Relaxed surfaces of Rb4Ir4Pt4As4SiGe3 (C2)

Miller indices refer to the conventional cell with roughly a = 5.7 Å, b = 14.4 Å, c = 11.4 Å, beta = 90.1°. A slab's termination, or an adsorbate's site, needn't be the most stable one. Unless it was free, the lattice is the bulk crystal's, which may come from another functional.

A (010) slab with C added as an adsorbate (4 As, 1 C, 3 Ge, 4 Ir, 4 Pt, 4 Rb and 1 Si atoms), relaxed in RPBE with the first 14 atoms held:
21
Lattice="5.7853 0 0 0.0509 11.5642 0 0 0 23.3632" pbc="T T F"
Rb 5.792 2.809 6.993
Rb 0.044 8.755 6.993
Ge 2.899 2.909 8.927
Ge 0.025 5.782 8.928
Ge 2.937 8.655 8.927
Si 0 0 9.099
Ir 1.444 1.438 10.405
Pt 4.343 1.442 10.383
Pt 1.459 4.336 10.411
Ir 4.357 4.336 10.423
Ir 1.48 7.228 10.423
Pt 4.377 7.228 10.411
Pt 1.493 10.123 10.383
Ir 4.392 10.126 10.405
C 2.864 5.916 11.154
As 0.016 2.872 11.847
As 0.043 8.701 11.846
As 2.945 11.562 11.852
As 3.062 4.78 12.72
Rb 0.006 0.044 13.752
Rb 0.187 5.969 13.868

A (010) slab (4 As, 3 Ge, 4 Ir, 4 Pt, 4 Rb and 1 Si atoms), relaxed in RPBE with the first 14 atoms held:
20
Lattice="5.7853 0 0 0.0509 11.5642 0 0 0 23.3632" pbc="T T F"
Rb 5.792 2.809 6.993
Rb 0.044 8.755 6.993
Ge 2.899 2.909 8.927
Ge 0.025 5.782 8.928
Ge 2.937 8.655 8.927
Si 0 0 9.099
Ir 1.444 1.438 10.405
Pt 4.343 1.442 10.383
Pt 1.459 4.336 10.411
Ir 4.357 4.336 10.423
Ir 1.48 7.228 10.423
Pt 4.377 7.228 10.411
Pt 1.493 10.123 10.383
Ir 4.392 10.126 10.405
As 2.892 0.001 11.837
As 5.792 2.892 11.838
As 2.919 5.782 11.841
As 0.044 8.674 11.837
Rb 0 0.004 13.779
Rb 0.033 5.791 13.791

A (010) slab with CH3 added as an adsorbate (4 As, 1 C, 3 Ge, 3 H, 4 Ir, 4 Pt, 4 Rb and 1 Si atoms), relaxed in RPBE with the first 14 atoms held:
24
Lattice="5.7853 0 0 0.0509 11.5642 0 0 0 23.3632" pbc="T T F"
Rb 0 0 7.085
Rb 0.025 5.782 7.08
As 2.893 0 9.026
As 5.792 2.889 9.024
As 2.918 5.782 9.024
As 0.044 8.675 9.024
Ir 4.357 4.336 10.44
Ir 1.48 7.228 10.44
Ir 1.444 1.438 10.458
Pt 4.343 1.442 10.48
Pt 1.459 4.336 10.452
Pt 4.377 7.228 10.452
Pt 1.493 10.123 10.48
Ir 4.392 10.126 10.458
Si 0.012 0.002 11.736
Ge 0.03 5.782 11.899
Ge 2.872 2.861 11.953
Ge 2.923 8.697 11.954
C 0.387 11.554 13.666
H 0.957 0.857 13.934
H 1.046 10.707 13.907
Rb 5.594 3.243 14.025
Rb 5.661 8.328 14.018
H 5.266 11.526 14.295
